Relaxed point defects in GaIn4Na5Mg10Te20 (Pmn21)

Each is one defect in a periodic cell, named by the atoms that it adds and removes. Nearby atoms may have rearranged, and its site needn't be the most stable one. Unless it was free, the lattice is the bulk crystal's, which may come from another functional.

Te in place of one Mg atom (Ga4In16Mg39Na20Te81, charge +1, atomic moments summing to 0.6 μB), relaxed in r2SCAN+rVV10:
160
Lattice="0 7.8857 -7.5256 0 7.8857 7.5256 47.4054 0 0" pbc="T T T"
Te 23.663 6.284 -4.925
Te 21.237 10.536 -4.762
Te 26.101 10.548 -4.768
Te 2.131 10.561 -4.756
Te 45.3 10.563 -4.752
Te 4.706 6.287 -4.732
Te 14.221 6.29 -4.72
Te 33.169 6.254 -4.695
Te 42.718 6.288 -4.735
Te 7.162 10.53 -4.73
Te 11.718 10.544 -4.741
Te 16.691 10.534 -4.746
Te 35.708 10.544 -4.72
Te 40.27 10.528 -4.724
Te 28.348 6.514 -4.558
Te 9.462 6.593 -4.524
Te 18.963 6.581 -4.526
Te 37.952 6.586 -4.5
Te 0.014 6.814 -4.535
Te 30.68 10.465 -4.483
Mg 30.72 5.219 -3.857
Mg 7.116 5.249 -3.767
Mg 16.606 5.241 -3.751
Mg 25.951 5.208 -3.802
Mg 35.63 5.239 -3.767
Mg 2.284 5.298 -3.78
Mg 11.803 5.254 -3.764
Mg 21.301 5.254 -3.797
Mg 40.337 5.251 -3.752
Mg 45.171 5.302 -3.791
Na 14.189 9.147 -3.787
Na 23.64 9.068 -3.798
Na 4.641 9.158 -3.801
Na 42.821 9.156 -3.799
In 18.952 9.273 -3.762
Ga 0.022 9.357 -3.798
Na 33.311 9.088 -3.73
In 28.25 9.168 -3.748
In 9.443 9.284 -3.747
In 38.009 9.281 -3.735
Te 0.018 1.61 -1.167
Te 0.014 9.495 -1.166
Te 9.462 1.595 -0.958
Te 18.977 1.596 -0.971
Te 38.036 1.586 -0.967
Te 2.445 5.233 -0.997
Te 6.986 5.237 -0.983
Te 11.967 5.226 -0.98
Te 16.526 5.241 -0.968
Te 21.539 5.22 -0.992
Te 25.772 5.213 -1.011
Te 35.375 5.215 -0.983
Te 40.438 5.245 -0.973
Te 44.98 5.238 -1.002
Te 30.769 5.515 -1.025
Te 9.462 9.482 -0.957
Te 18.979 9.487 -0.972
Te 28.38 9.467 -0.972
Te 2.444 13.119 -0.998
Te 6.987 13.122 -0.983
Te 11.968 13.112 -0.98
Te 16.533 13.134 -0.964
Te 21.566 13.089 -0.999
Te 25.815 13.112 -0.959
Te 35.488 13.082 -0.988
Te 40.429 13.133 -0.979
Te 44.983 13.119 -1.001
Te 28.378 1.684 -0.949
Te 37.989 9.456 -0.944
Te 30.829 13.134 -0.917
Te 23.662 1.065 -0.775
Te 33.485 1.106 -0.843
Te 4.713 1.304 -0.76
Te 14.223 1.293 -0.758
Te 42.745 1.302 -0.765
Te 23.672 8.964 -0.771
Te 4.711 9.19 -0.76
Te 14.224 9.179 -0.758
Te 42.73 9.195 -0.761
Te 33.189 9.253 -0.711
Na 37.932 6.587 -0.06
Na 28.293 14.575 -0.072
Mg 2.364 2.635 -0.031
Mg 7.061 2.642 0.009
Mg 11.865 2.631 0.003
Mg 16.554 2.638 -0.008
Mg 21.38 2.596 -0.016
Mg 25.873 2.604 -0.037
Mg 45.111 2.64 -0.021
Mg 35.712 2.656 0.045
Mg 40.44 2.652 0.008
Ga 23.647 6.418 -0.045
In 4.717 6.497 0.004
In 14.23 6.486 0.015
In 42.732 6.504 0.006
Na 9.474 6.622 -0.03
Na 19.018 6.622 -0.032
In 33.177 6.565 0.031
Na 0.026 6.705 -0.037
Mg 2.362 10.521 -0.032
Mg 7.06 10.528 0.009
Mg 11.866 10.517 0.002
Mg 16.555 10.528 -0.011
Mg 21.387 10.472 -0.011
Mg 25.917 10.475 -0.038
Mg 30.777 10.507 0.011
Mg 35.619 10.498 0.036
Mg 40.407 10.535 -0.004
Mg 45.104 10.522 -0.02
Ga 23.658 14.295 -0.029
In 4.717 14.382 0.004
In 14.232 14.373 0.014
In 42.731 14.381 0.001
Na 9.474 14.507 -0.03
Na 19.046 14.498 -0.04
Na 37.969 14.519 -0.001
Na 0.026 14.592 -0.036
Na 28.135 6.654 0.083
In 33.192 14.193 0.055
Te 31.346 2.874 0.204
Te 23.683 6.245 2.588
Te 33.161 6.226 2.805
Te 4.706 6.287 2.793
Te 14.223 6.291 2.806
Te 42.718 6.287 2.795
Te 7.162 10.529 2.795
Te 11.719 10.545 2.784
Te 16.693 10.533 2.776
Te 21.241 10.539 2.769
Te 26.075 10.497 2.758
Te 30.65 10.491 2.798
Te 35.701 10.522 2.815
Te 40.273 10.539 2.788
Te 2.131 10.562 2.769
Te 45.299 10.562 2.775
Te 9.464 6.594 3.002
Te 18.971 6.581 3.008
Te 37.962 6.59 2.985
Te 0.014 6.814 2.989
Te 28.386 6.569 3.088
Na 33.179 9.122 3.611
Mg 21.312 5.248 3.724
Mg 2.284 5.299 3.745
Mg 35.637 5.265 3.746
Mg 45.173 5.302 3.735
Na 23.623 9.026 3.725
Na 14.191 9.148 3.738
Na 4.641 9.158 3.725
Na 42.817 9.157 3.725
Ga 0.022 9.357 3.726
Mg 7.117 5.249 3.758
Mg 16.609 5.242 3.778
Mg 11.804 5.254 3.76
Mg 25.987 5.251 3.779
Mg 30.75 5.309 3.829
Mg 40.332 5.251 3.767
In 9.444 9.285 3.778
In 18.953 9.277 3.764
In 28.339 9.29 3.792
In 38.018 9.28 3.767

Te in place of one Ga atom (Ga3In16Mg40Na20Te81, charge +1), relaxed in r2SCAN+rVV10:
160
Lattice="0 7.8857 -7.5256 0 7.8857 7.5256 47.4054 0 0" pbc="T T T"
Te 23.703 6.276 -4.93
Te 21.27 10.541 -4.763
Te 26.134 10.541 -4.764
Te 4.74 6.302 -4.705
Te 14.257 6.292 -4.722
Te 33.148 6.291 -4.722
Te 42.664 6.298 -4.707
Te 0 6.39 -4.7
Te 7.199 10.513 -4.714
Te 11.752 10.546 -4.746
Te 16.725 10.535 -4.744
Te 30.679 10.535 -4.745
Te 35.653 10.545 -4.746
Te 40.203 10.514 -4.714
Te 9.501 6.58 -4.521
Te 19.006 6.582 -4.523
Te 28.399 6.582 -4.524
Te 37.904 6.579 -4.521
Mg 2.388 5.179 -3.79
Mg 7.18 5.242 -3.775
Mg 11.874 5.25 -3.752
Mg 16.673 5.244 -3.758
Mg 30.733 5.243 -3.759
Mg 35.53 5.249 -3.752
Mg 40.224 5.241 -3.777
Mg 45.018 5.179 -3.79
Mg 21.37 5.253 -3.789
Mg 26.036 5.253 -3.789
Na 14.253 9.15 -3.791
Na 23.703 9.067 -3.799
Na 33.151 9.149 -3.79
Na 4.697 9.163 -3.771
Na 42.705 9.159 -3.781
Te 0 9.26 -3.796
In 19.008 9.276 -3.762
In 28.396 9.276 -3.764
In 9.511 9.27 -3.746
In 37.892 9.269 -3.746
Te 0 1.691 -1.108
Te 9.498 1.61 -0.958
Te 19.01 1.598 -0.973
Te 28.394 1.598 -0.973
Te 37.906 1.609 -0.958
Te 7.021 5.244 -0.987
Te 11.994 5.232 -0.974
Te 16.555 5.238 -0.968
Te 21.583 5.215 -0.991
Te 25.823 5.215 -0.991
Te 30.85 5.237 -0.968
Te 35.411 5.231 -0.974
Te 40.383 5.243 -0.989
Te 2.428 5.332 -1.017
Te 44.975 5.33 -1.017
Te 9.505 9.486 -0.957
Te 19.011 9.484 -0.972
Te 28.393 9.483 -0.974
Te 37.899 9.484 -0.957
Te 7.021 13.146 -0.972
Te 11.993 13.117 -0.977
Te 16.556 13.124 -0.968
Te 21.583 13.101 -0.991
Te 25.822 13.101 -0.991
Te 30.849 13.124 -0.968
Te 35.411 13.114 -0.978
Te 40.381 13.143 -0.973
Te -0.001 9.602 -0.858
Te 2.482 13.138 -0.915
Te 44.921 13.138 -0.916
Te 23.703 1.076 -0.771
Te 4.752 1.331 -0.752
Te 14.26 1.291 -0.761
Te 33.144 1.289 -0.76
Te 23.703 8.961 -0.771
Te 14.263 9.176 -0.761
Te 33.142 9.174 -0.761
Te 42.652 1.33 -0.748
Te 4.761 9.212 -0.737
Te 42.643 9.211 -0.744
Na -0.001 14.62 -0.182
Mg 2.416 2.711 -0.144
Mg 44.989 2.709 -0.145
Mg 11.937 2.635 -0.007
Mg 16.619 2.635 0.001
Mg 21.445 2.591 -0.023
Mg 25.96 2.592 -0.024
Mg 30.786 2.634 0
Mg 35.467 2.634 -0.007
Mg 7.132 2.658 0.031
Mg 40.271 2.658 0.031
Ga 23.703 6.418 -0.036
In 4.763 6.505 -0.028
In 14.286 6.486 0.015
In 33.119 6.484 0.015
In 42.64 6.506 -0.029
Na 9.533 6.63 -0.026
Na 19.086 6.616 -0.038
Na 28.32 6.616 -0.038
Na 37.872 6.628 -0.026
Mg 7.145 10.549 0.025
Mg 11.94 10.52 -0.01
Mg 16.62 10.521 0.001
Mg 21.446 10.477 -0.023
Mg 25.96 10.477 -0.023
Mg 30.784 10.52 0
Mg 35.465 10.518 -0.009
Mg 40.26 10.545 0.023
Ga 23.703 14.304 -0.036
In 4.783 14.415 0.037
In 14.285 14.371 0.013
In 33.12 14.369 0.013
In 42.619 14.413 0.036
Na 9.542 14.528 -0.022
Na 19.086 14.502 -0.037
Na 28.319 14.502 -0.037
Na 37.861 14.526 -0.022
Na -0.003 6.705 0.053
Mg 2.48 10.554 0.082
Mg 44.923 10.554 0.083
Te 23.703 6.277 2.595
Te 2.275 2.86 2.712
Te 45.13 2.859 2.712
Te 4.726 6.156 2.754
Te 42.678 6.158 2.754
Te 14.254 6.289 2.804
Te 33.151 6.288 2.804
Te 7.177 10.521 2.804
Te 11.752 10.543 2.778
Te 16.725 10.535 2.782
Te 21.27 10.541 2.763
Te 26.136 10.541 2.762
Te 30.68 10.535 2.781
Te 35.651 10.542 2.779
Te 40.224 10.521 2.802
Te 2.199 10.428 2.865
Te 45.2 10.426 2.868
Te 9.494 6.595 3.004
Te 19.005 6.582 3.002
Te 28.4 6.581 3.002
Te 37.911 6.594 3.004
Te -0.001 6.826 3.082
Mg 21.37 5.253 3.737
Mg 26.036 5.253 3.736
Na 4.765 9.017 3.732
Na 42.63 9.017 3.739
Na 14.253 9.147 3.737
Na 23.703 9.068 3.726
Na 33.149 9.145 3.737
Mg 7.198 5.229 3.767
Mg 16.671 5.243 3.767
Mg 30.734 5.242 3.767
Mg 40.207 5.229 3.766
Mg 11.867 5.254 3.77
Mg 35.538 5.253 3.77
In 9.5 9.29 3.777
In 19.008 9.276 3.763
In 28.397 9.276 3.763
In 37.904 9.289 3.777
Ga -0.002 9.372 3.792
Mg 2.299 5.444 3.862
Mg 45.104 5.443 3.861

Te in place of one In atom (Ga4In15Mg40Na20Te81, charge +1), relaxed in r2SCAN+rVV10:
160
Lattice="0 7.8857 -7.5256 0 7.8857 7.5256 47.4054 0 0" pbc="T T T"
Te 23.725 6.29 -4.912
Te 2.124 10.554 -4.75
Te 16.66 10.649 -4.762
Te 21.331 10.642 -4.769
Te 45.284 10.556 -4.752
Te 4.693 6.286 -4.734
Te 14.205 6.304 -4.708
Te 33.18 6.291 -4.719
Te 42.702 6.285 -4.731
Te 7.159 10.53 -4.733
Te 11.714 10.532 -4.729
Te 26.156 10.521 -4.744
Te 30.697 10.532 -4.744
Te 35.682 10.543 -4.739
Te 40.243 10.529 -4.73
Te 18.992 6.336 -4.592
Te 9.444 6.582 -4.521
Te 28.431 6.568 -4.518
Te 37.943 6.593 -4.525
Te -0.004 6.81 -4.527
Mg 7.073 5.244 -3.757
Mg 11.766 5.249 -3.771
Mg 21.454 5.169 -3.799
Mg 26.093 5.245 -3.797
Mg 40.297 5.249 -3.764
Mg 2.247 5.294 -3.787
Mg 35.607 5.254 -3.767
Mg 45.131 5.295 -3.781
Na 14.174 9.149 -3.78
Na 23.757 9.056 -3.765
Na 4.617 9.156 -3.8
Te 18.995 9.224 -3.774
Na 33.213 9.15 -3.788
Na 42.771 9.157 -3.799
In 28.45 9.261 -3.755
Ga 47.4 9.354 -3.796
Mg 16.539 5.179 -3.748
Mg 30.804 5.238 -3.743
In 9.416 9.274 -3.747
In 37.965 9.284 -3.747
Te -0.002 1.611 -1.165
Te -0.003 9.497 -1.165
Te 9.455 1.602 -0.955
Te 28.421 1.603 -0.964
Te 37.944 1.6 -0.956
Te 2.43 5.233 -0.998
Te 6.98 5.238 -0.977
Te 11.963 5.235 -0.981
Te 25.833 5.212 -0.99
Te 30.872 5.249 -0.963
Te 35.434 5.229 -0.98
Te 40.421 5.24 -0.98
Te 44.965 5.233 -0.996
Te 16.561 5.298 -0.972
Te 21.554 5.251 -1.003
Te 9.451 9.485 -0.957
Te 28.424 9.486 -0.965
Te 37.944 9.485 -0.957
Te 2.431 13.119 -0.998
Te 6.978 13.124 -0.981
Te 11.961 13.127 -0.971
Te 25.833 13.106 -0.978
Te 30.874 13.134 -0.965
Te 35.435 13.115 -0.981
Te 40.42 13.125 -0.981
Te 44.966 13.118 -0.996
Te 19 1.621 -0.937
Te 19.003 9.616 -0.853
Te 21.595 13.115 -0.933
Te 16.52 13.155 -0.915
Te 23.721 1.092 -0.758
Te 4.699 1.305 -0.759
Te 33.179 1.298 -0.758
Te 42.699 1.306 -0.756
Te 4.696 9.19 -0.759
Te 14.198 9.183 -0.751
Te 33.181 9.183 -0.758
Te 42.7 9.192 -0.756
Te 14.22 1.325 -0.743
Te 23.744 8.952 -0.743
Mg 21.47 2.613 -0.095
Mg 16.561 2.677 -0.081
Ga 23.72 6.395 -0.051
Na 19.068 14.507 -0.102
Mg 2.323 2.634 -0.022
Mg 7.023 2.643 0.002
Mg 11.829 2.645 0.018
Mg 26.022 2.594 0.001
Mg 30.855 2.645 -0.008
Mg 35.545 2.634 0.006
Mg 40.354 2.644 0.007
Mg 45.058 2.634 -0.027
In 4.686 6.495 0.003
In 14.224 6.482 -0.004
In 33.176 6.491 0.017
In 42.697 6.498 0.005
Na 9.446 6.627 -0.025
Na 28.371 6.616 -0.035
Na 37.937 6.625 -0.033
Na 19.075 6.668 -0.031
Na 47.389 6.705 -0.032
Mg 2.322 10.521 -0.021
Mg 7.021 10.529 -0.001
Mg 11.821 10.529 0.023
Mg 21.554 10.493 0.019
Mg 26.034 10.481 0.009
Mg 30.856 10.53 -0.012
Mg 35.546 10.52 0.007
Mg 40.354 10.53 0.007
Mg 45.058 10.52 -0.027
Mg 16.471 10.557 0.034
Ga 23.745 14.324 -0.014
In 4.686 14.382 0.002
In 14.2 14.405 0.03
In 33.177 14.377 0.015
In 42.697 14.383 0.005
Na 9.438 14.516 -0.023
Na 28.38 14.503 -0.032
Na 37.937 14.51 -0.033
Na 47.389 14.591 -0.032
Te 23.688 6.122 2.576
Te 14.237 6.175 2.782
Te 4.697 6.285 2.792
Te 33.173 6.289 2.808
Te 42.703 6.285 2.795
Te 21.325 10.445 2.803
Te 7.159 10.528 2.792
Te 11.737 10.53 2.803
Te 16.671 10.467 2.815
Te 26.123 10.521 2.79
Te 30.694 10.532 2.778
Te 35.682 10.543 2.788
Te 40.243 10.529 2.796
Te 2.124 10.554 2.776
Te 45.285 10.556 2.774
Te 9.455 6.594 3.004
Te 18.991 6.619 3.016
Te 28.419 6.585 3.008
Te 37.941 6.593 3.001
Te -0.002 6.809 2.998
Mg 26.108 5.232 3.745
Mg 2.249 5.294 3.738
Mg 45.132 5.295 3.745
Na 23.786 8.915 3.73
Na 14.151 9.038 3.748
Na 33.21 9.149 3.737
Na 4.617 9.155 3.726
Na 42.771 9.158 3.727
Ga 47.4 9.354 3.729
Mg 7.082 5.248 3.765
Mg 11.758 5.24 3.767
Mg 30.792 5.242 3.78
Mg 40.296 5.249 3.761
Mg 35.604 5.254 3.758
Mg 21.337 5.36 3.827
In 9.423 9.288 3.78
In 18.994 9.308 3.799
In 28.437 9.283 3.772
In 37.965 9.284 3.779
Mg 16.652 5.361 3.854

Na in place of one Te atom (Ga4In16Mg40Na21Te79, charge +1), relaxed in r2SCAN+rVV10:
160
Lattice="0 7.8857 -7.5256 0 7.8857 7.5256 47.4054 0 0" pbc="T T T"
Te 23.655 6.257 -4.904
Te 7.462 10.524 -4.767
Te 4.809 6.276 -4.716
Te 33.165 6.283 -4.713
Te 42.742 6.282 -4.725
Te 16.608 10.409 -4.651
Te 2.218 10.543 -4.703
Te 21.163 10.514 -4.731
Te 26.108 10.527 -4.738
Te 30.665 10.53 -4.737
Te 35.689 10.537 -4.735
Te 40.264 10.525 -4.721
Te 45.362 10.551 -4.749
Te 14.203 6.449 -4.621
Te 18.943 6.503 -4.475
Te 28.386 6.573 -4.512
Te 37.957 6.587 -4.515
Te 0.071 6.797 -4.518
Te 9.627 7.022 -4.219
Na 4.809 9.202 -3.864
Na 13.811 9.425 -3.896
Mg 21.354 5.199 -3.757
Mg 26.033 5.248 -3.78
Mg 30.758 5.242 -3.75
Mg 40.31 5.249 -3.767
Mg 2.326 5.3 -3.781
Mg 35.591 5.255 -3.762
Mg 45.167 5.296 -3.775
Na 23.666 9.068 -3.798
Na 33.179 9.153 -3.795
Na 42.804 9.165 -3.808
Ga 0.058 9.341 -3.777
Mg 16.576 5.244 -3.717
Mg 11.789 5.398 -3.724
Mg 7.292 5.506 -3.673
In 18.95 9.193 -3.711
In 28.397 9.269 -3.75
In 37.967 9.282 -3.744
In 10.184 9.984 -3.703
Mg 11.982 2.463 -1.465
Te 0.028 1.619 -1.158
Te 0.042 9.475 -1.146
Te 9.452 1.367 -0.968
Te 28.393 1.604 -0.961
Te 37.949 1.605 -0.952
Te 2.537 5.244 -0.985
Te 21.542 5.19 -0.961
Te 25.795 5.211 -0.97
Te 30.861 5.247 -0.963
Te 35.429 5.235 -0.974
Te 40.446 5.238 -0.977
Te 45.002 5.235 -0.99
Te 28.39 9.489 -0.96
Te 37.95 9.487 -0.952
Te 2.455 13.077 -0.962
Te 21.538 13.084 -0.968
Te 25.793 13.093 -0.971
Te 30.86 13.133 -0.964
Te 35.428 13.12 -0.975
Te 40.438 13.125 -0.976
Te 44.995 13.114 -0.991
Te 7.019 13.204 -1.027
Te 18.981 1.575 -0.943
Te 7.08 5.142 -0.894
Te 11.874 5.164 -0.893
Te 16.491 5.225 -0.912
Te 18.962 9.466 -0.927
Te 9.542 9.838 -0.863
Te 16.493 13.06 -0.895
Te 4.634 1.268 -0.777
Te 33.168 1.298 -0.752
Te 42.718 1.301 -0.752
Te 23.673 8.947 -0.75
Te 4.803 9.177 -0.78
Te 33.168 9.184 -0.755
Te 42.726 9.193 -0.754
Te 11.948 13.055 -0.783
Te 23.683 1.062 -0.74
Te 14.161 9.066 -0.736
Te 14.288 1.269 -0.635
Na 9.438 6.971 -0.56
Mg 6.947 2.485 -0.005
Mg 21.441 2.567 0.005
Mg 25.972 2.582 0.002
Mg 30.818 2.639 -0.002
Mg 35.526 2.635 0.003
Mg 40.352 2.64 0.017
Mg 45.064 2.631 -0.029
Mg 2.307 2.663 0.027
Ga 23.68 6.401 -0.013
In 33.152 6.491 0.019
In 42.715 6.497 0.005
Na 19.068 6.598 0.009
Na 28.337 6.612 -0.038
Na 37.932 6.618 -0.033
Na 0.033 6.678 -0.027
Mg 16.548 10.435 0.042
Mg 2.379 10.465 -0.014
Mg 21.43 10.459 -0.007
Mg 25.965 10.463 0.001
Mg 30.817 10.525 -0.005
Mg 35.527 10.519 0.001
Mg 40.354 10.524 0.014
Mg 45.08 10.512 -0.027
Mg 7.04 10.637 0.023
Ga 23.68 14.285 -0.014
In 4.703 14.351 0.011
In 33.152 14.375 0.02
In 42.71 14.375 0.009
Na 19.052 14.471 0.004
Na 28.334 14.497 -0.037
Na 37.928 14.509 -0.03
Na -0.001 14.595 -0.03
Mg 16.657 2.647 0.092
In 14.205 6.377 0.111
In 4.775 6.497 0.051
In 14.252 14.333 0.099
Mg 11.971 10.464 0.256
Na 9.436 14.348 0.348
Na 9.655 3.979 0.953
Te 23.638 6.231 2.62
Te 33.163 6.28 2.811
Te 42.73 6.274 2.796
Te 4.715 6.378 2.837
Te 9.467 6.534 2.84
Te 16.594 10.513 2.833
Te 21.196 10.486 2.788
Te 26.099 10.526 2.789
Te 30.666 10.528 2.785
Te 35.687 10.538 2.789
Te 40.264 10.526 2.802
Te 2.189 10.557 2.782
Te 45.338 10.554 2.778
Te 7.293 10.762 2.815
Te 14.038 5.905 2.883
Te 28.379 6.573 3.013
Te 37.952 6.59 3.009
Te 0.041 6.806 3.008
Te 18.877 6.557 3.051
Te 11.844 10.487 3.122
Mg 7.06 5.217 3.703
Mg 26.027 5.245 3.747
Na 23.682 9.031 3.745
In 9.369 9.213 3.728
Na 33.179 9.151 3.732
Na 42.793 9.156 3.722
Na 4.75 9.286 3.694
Ga 0.045 9.355 3.733
Mg 16.614 5.122 3.834
Mg 21.3 5.236 3.763
Mg 30.754 5.245 3.775
Mg 40.3 5.248 3.759
Mg 2.275 5.295 3.767
Mg 35.589 5.255 3.764
Mg 45.151 5.292 3.751
Na 14.404 8.752 3.827
In 18.923 9.269 3.791
In 28.394 9.272 3.773
In 37.966 9.285 3.781
Mg 11.599 5.057 3.984

Na in place of one Te atom (Ga4In16Mg40Na21Te79, charge +3), relaxed in r2SCAN+rVV10:
160
Lattice="0 7.8857 -7.5256 0 7.8857 7.5256 47.4054 0 0" pbc="T T T"
Te 23.701 6.371 -4.93
Te 33.17 6.335 -4.795
Te 21.047 10.623 -4.807
Te 26.093 10.567 -4.788
Te 30.65 10.575 -4.819
Te 35.708 10.581 -4.816
Te 40.277 10.567 -4.762
Te 45.533 10.69 -4.828
Te 4.669 6.02 -4.691
Te 14.266 6.027 -4.653
Te 42.712 6.41 -4.748
Te 28.398 6.613 -4.595
Te 37.955 6.629 -4.588
Te 18.922 6.673 -4.617
Te 0.09 6.937 -4.622
Te 2.385 10.706 -4.583
Te 16.478 10.684 -4.553
Te 7.284 10.753 -4.529
Te 11.623 10.775 -4.536
Te 9.471 6.491 -4.378
Na 14.049 8.899 -4.276
Na 4.812 8.895 -4.221
Na 23.618 9.19 -3.859
Na 33.171 9.208 -3.889
Na 42.87 9.322 -3.912
Mg 26.077 5.285 -3.836
Mg 30.775 5.287 -3.827
Mg 35.575 5.298 -3.833
Mg 40.271 5.291 -3.829
Mg 21.392 5.382 -3.811
Mg 45.11 5.454 -3.817
In 28.402 9.302 -3.82
In 37.958 9.317 -3.806
Mg 7.05 5.169 -3.667
Mg 11.879 5.167 -3.651
Mg 16.809 5.183 -3.693
Mg 2.099 5.273 -3.721
In 18.907 9.321 -3.683
Ga 0.114 9.44 -3.738
In 9.464 9.198 -3.614
Mg 4.972 12.017 -2.985
Mg 14.006 11.979 -2.972
Te 2.777 12.995 -1.251
Te 0.099 1.574 -1.151
Te 16.197 12.98 -1.217
Te 35.429 5.264 -1.054
Te 0.039 9.601 -1.131
Te 12.001 13.049 -1.125
Te 6.97 13.071 -1.122
Te 35.429 13.153 -1.052
Te 28.378 1.634 -1.029
Te 37.965 1.637 -1.02
Te 21.539 5.219 -1.03
Te 25.798 5.247 -1.028
Te 30.859 5.276 -1.042
Te 40.446 5.284 -1.036
Te 45.022 5.272 -1.049
Te 28.383 9.533 -1.032
Te 37.96 9.541 -1.02
Te 25.766 13.132 -1.029
Te 30.866 13.165 -1.037
Te 40.477 13.168 -1.037
Te 45.007 13.186 -0.959
Te 18.902 1.546 -0.926
Te 6.961 5.146 -0.905
Te 11.989 5.138 -0.891
Te 16.592 5.233 -0.901
Te 2.372 5.255 -0.932
Te 4.766 9.183 -0.919
Te 14.176 9.157 -0.927
Te 18.963 9.532 -0.915
Te 21.538 13.128 -0.938
Te 23.652 1.121 -0.786
Te 33.168 1.337 -0.838
Te 9.463 1.442 -0.79
Te 42.745 1.386 -0.769
Te 23.663 8.976 -0.812
Te 33.166 9.214 -0.844
Te 42.741 9.225 -0.84
Te 9.47 9.514 -0.813
Te 4.745 1.316 -0.457
Te 14.189 1.283 -0.44
Na 9.472 6.592 -0.418
Na 18.924 14.366 -0.19
Na 0.148 14.476 -0.174
Mg 21.413 2.595 -0.076
Mg 30.817 2.672 -0.08
Mg 35.52 2.667 -0.077
Mg 45.097 2.666 -0.106
Ga 23.699 6.43 -0.074
In 33.15 6.522 -0.066
In 42.696 6.532 -0.058
Na 28.357 6.657 -0.102
Na 37.897 6.674 -0.108
Mg 25.982 10.503 -0.052
Mg 30.825 10.56 -0.079
Mg 35.509 10.556 -0.075
In 33.154 14.417 -0.061
Na 28.341 14.521 -0.117
Na 37.919 14.534 -0.101
Mg 25.988 2.627 -0.041
Mg 40.317 2.701 -0.013
In 4.654 6.481 -0.009
In 14.304 6.461 0.006
Na 19.179 6.67 -0.002
Na 47.296 6.825 -0.035
Mg 16.558 10.441 0.024
Mg 2.376 10.465 -0.003
Mg 7.015 10.532 0.049
Mg 11.934 10.512 0.044
Mg 21.503 10.506 0.002
Mg 40.341 10.567 -0.042
Mg 44.989 10.587 -0.021
Ga 23.708 14.36 -0.031
In 42.676 14.468 -0.009
Mg 2.288 2.679 0.122
Na 9.489 14.257 0.137
In 14.174 14.331 0.135
In 4.787 14.368 0.109
Mg 7.081 2.625 0.227
Mg 11.851 2.612 0.222
Mg 16.627 2.658 0.162
Te 23.703 6.3 2.561
Te 33.169 6.319 2.725
Te 42.707 6.342 2.739
Te 26.094 10.571 2.727
Te 30.665 10.577 2.71
Te 35.699 10.586 2.713
Te 40.283 10.574 2.737
Te 4.766 6.388 2.788
Te 14.161 6.369 2.804
Te 16.626 10.504 2.799
Te 2.199 10.569 2.777
Te 21.226 10.649 2.792
Te 45.338 10.697 2.784
Te 28.406 6.623 2.941
Te 37.945 6.641 2.932
Te 7.061 10.402 2.882
Te 11.824 10.413 2.877
Te 19.157 6.691 3.023
Te 47.257 6.934 2.974
Mg 2.149 5.591 3.441
Mg 16.766 5.554 3.459
Na 33.182 9.188 3.645
Mg 26.094 5.284 3.687
Mg 30.776 5.28 3.706
Mg 35.576 5.292 3.693
Mg 40.251 5.293 3.692
Na 23.709 9.089 3.707
Na 42.767 9.218 3.709
In 28.406 9.319 3.705
In 37.96 9.334 3.713
Ga 47.398 9.456 3.726
Mg 21.499 5.253 3.817
Mg 45.02 5.337 3.805
In 19.013 9.372 3.791
Na 4.471 9.114 4.07
Na 14.347 9.085 4.088
In 9.443 9.938 4.065
Na 9.464 4.731 4.377
